Relaxed structures from a DFT study of Ti(NH3)I4 adsorbed on N/Ti-terminated TiN(100)

They can include metastable forms and reference structures, such as a clean host or a free molecule. Learned potentials proposed many of the starting structures, and made any amorphous part.

A slab (H3I4N49Ti49, net moment 0.6 μB), relaxed in rev-vdW-DF2 with the first 48 atoms held:
105
Lattice="10.7848 0 0 -4.148 9.9552 0 0 0 25" pbc="T T F"
N 0.01 0 6
Ti 2.084 0.415 6
N 4.158 0.83 6
Ti 6.232 1.244 6
N 8.306 1.659 6
Ti -0.405 2.074 6
N 1.669 2.489 6
Ti 3.743 2.904 6
N 5.817 3.318 6
Ti 7.891 3.733 6
N -0.82 4.148 6
Ti 1.254 4.563 6
N 3.328 4.978 6
Ti 5.402 5.392 6
N 7.476 5.807 6
Ti -1.234 6.222 6
N 0.84 6.637 6
Ti 2.914 7.052 6
N 4.988 7.466 6
Ti 7.062 7.881 6
N -1.649 8.296 6
Ti 0.425 8.711 6
N 2.499 9.126 6
Ti 4.573 9.54 6
Ti 0.01 0 8.115
N 2.084 0.415 8.115
Ti 4.158 0.83 8.115
N 6.232 1.244 8.115
Ti 8.306 1.659 8.115
N -0.405 2.074 8.115
Ti 1.669 2.489 8.115
N 3.743 2.904 8.115
Ti 5.817 3.318 8.115
N 7.891 3.733 8.115
Ti -0.82 4.148 8.115
N 1.254 4.563 8.115
Ti 3.328 4.978 8.115
N 5.402 5.392 8.115
Ti 7.476 5.807 8.115
N -1.234 6.222 8.115
Ti 0.84 6.637 8.115
N 2.914 7.052 8.115
Ti 4.988 7.466 8.115
N 7.062 7.881 8.115
Ti -1.649 8.296 8.115
N 0.425 8.711 8.115
Ti 2.499 9.126 8.115
N 4.573 9.54 8.115
Ti 2.084 0.415 10.22
N 4.156 0.832 10.242
Ti 6.229 1.265 10.213
N 8.305 1.662 10.238
Ti -0.41 2.078 10.213
N 1.672 2.488 10.242
Ti 3.761 2.93 10.228
Ti 7.855 3.757 10.225
N -0.823 4.148 10.238
Ti 1.275 4.568 10.213
Ti -1.255 6.217 10.213
N 0.843 6.637 10.238
Ti 2.95 7.027 10.225
Ti 7.044 7.855 10.227
N -1.652 8.297 10.242
Ti 0.43 8.707 10.213
N 2.5 9.123 10.238
Ti 4.576 9.52 10.213
N -4.136 9.953 10.242
N 5.813 3.333 10.272
N 3.343 4.979 10.272
N 7.461 5.805 10.272
N 4.992 7.452 10.272
Ti 5.402 5.392 10.445
Ti 0.021 0.011 12.235
Ti 4.147 0.818 12.235
Ti 8.318 1.658 12.225
Ti 1.663 2.474 12.235
Ti -0.814 4.137 12.225
Ti 0.834 6.648 12.225
Ti -1.643 8.311 12.235
Ti 2.487 9.127 12.225
N 6.239 1.207 12.296
N 3.726 2.878 12.339
N 7.911 3.72 12.334
N 1.217 4.555 12.297
N -1.198 6.23 12.297
N 2.894 7.065 12.333
N 7.078 7.907 12.338
N 4.566 9.577 12.297
N 2.084 0.415 12.382
N -0.406 2.075 12.377
Ti 5.827 3.261 12.374
Ti 3.272 4.964 12.373
Ti 7.533 5.821 12.373
Ti 4.979 7.524 12.372
N 0.426 8.71 12.377
N 5.402 5.392 12.576
Ti 5.402 5.39 14.671
I 5.957 2.664 15.176
I 2.67 4.862 15.177
I 8.13 5.95 15.178
I 4.86 8.123 15.178
N 5.393 5.333 17.015
H 4.76 4.606 17.36
H 6.329 5.137 17.381
H 5.084 6.229 17.404

A slab (H3I4N49Ti49, net moment 1.8 μB), relaxed in rev-vdW-DF2 with the first 48 atoms held:
105
Lattice="10.7848 0 0 -4.148 9.9552 0 0 0 25" pbc="T T F"
N 0.01 0 6
Ti 2.084 0.415 6
N 4.158 0.83 6
Ti 6.232 1.244 6
N 8.306 1.659 6
Ti -0.405 2.074 6
N 1.669 2.489 6
Ti 3.743 2.904 6
N 5.817 3.318 6
Ti 7.891 3.733 6
N -0.82 4.148 6
Ti 1.254 4.563 6
N 3.328 4.978 6
Ti 5.402 5.392 6
N 7.476 5.807 6
Ti -1.234 6.222 6
N 0.84 6.637 6
Ti 2.914 7.052 6
N 4.988 7.466 6
Ti 7.062 7.881 6
N -1.649 8.296 6
Ti 0.425 8.711 6
N 2.499 9.126 6
Ti 4.573 9.54 6
Ti 0.01 0 8.115
N 2.084 0.415 8.115
Ti 4.158 0.83 8.115
N 6.232 1.244 8.115
Ti 8.306 1.659 8.115
N -0.405 2.074 8.115
Ti 1.669 2.489 8.115
N 3.743 2.904 8.115
Ti 5.817 3.318 8.115
N 7.891 3.733 8.115
Ti -0.82 4.148 8.115
N 1.254 4.563 8.115
Ti 3.328 4.978 8.115
N 5.402 5.392 8.115
Ti 7.476 5.807 8.115
N -1.234 6.222 8.115
Ti 0.84 6.637 8.115
N 2.914 7.052 8.115
Ti 4.988 7.466 8.115
N 7.062 7.881 8.115
Ti -1.649 8.296 8.115
N 0.425 8.711 8.115
Ti 2.499 9.126 8.115
N 4.573 9.54 8.115
N 0.012 0.001 10.248
Ti 2.102 0.416 10.228
Ti 6.233 1.234 10.247
Ti -0.418 2.07 10.229
N 1.669 2.49 10.247
Ti 3.752 2.889 10.226
N 5.818 3.319 10.249
Ti 7.891 3.72 10.226
N -0.82 4.147 10.248
Ti 1.252 4.575 10.229
N 3.328 4.974 10.248
Ti 5.397 5.405 10.229
N 7.477 5.806 10.247
Ti -1.223 6.224 10.227
Ti 2.914 7.055 10.221
Ti 7.046 7.882 10.223
N -1.651 8.295 10.248
Ti 0.43 8.713 10.225
N 2.499 9.125 10.243
Ti 4.567 9.538 10.227
N 4.163 0.828 10.255
N 8.303 1.655 10.257
N 0.84 6.638 10.25
N 4.986 7.468 10.25
Ti 1.672 2.488 12.239
Ti -0.819 4.148 12.245
Ti 3.327 4.984 12.245
Ti 7.473 5.81 12.238
Ti -1.644 8.296 12.246
Ti -4.14 9.952 12.247
Ti 4.167 0.829 12.332
Ti 8.301 1.655 12.332
N 3.74 2.916 12.349
Ti 5.817 3.317 12.251
Ti 0.835 6.637 12.329
N 2.915 7.043 12.319
Ti 4.989 7.471 12.329
N 0.414 8.712 12.316
Ti 2.503 9.093 12.266
N 4.582 9.546 12.317
N 2.075 0.412 12.362
N 6.233 1.243 12.37
N -0.394 2.075 12.363
N 7.889 3.747 12.351
N 1.256 4.554 12.372
N 5.404 5.385 12.37
N -1.245 6.218 12.36
N 7.072 7.881 12.356
I 0.894 7.054 15.235
I 4.805 7.84 15.239
I 4.189 1.029 15.322
I 8.232 1.847 15.327
Ti 2.436 9.57 15.258
N 2.5 9.083 17.434
H 2.692 8.087 17.583
H 1.605 9.298 17.886
H 3.232 9.614 17.915
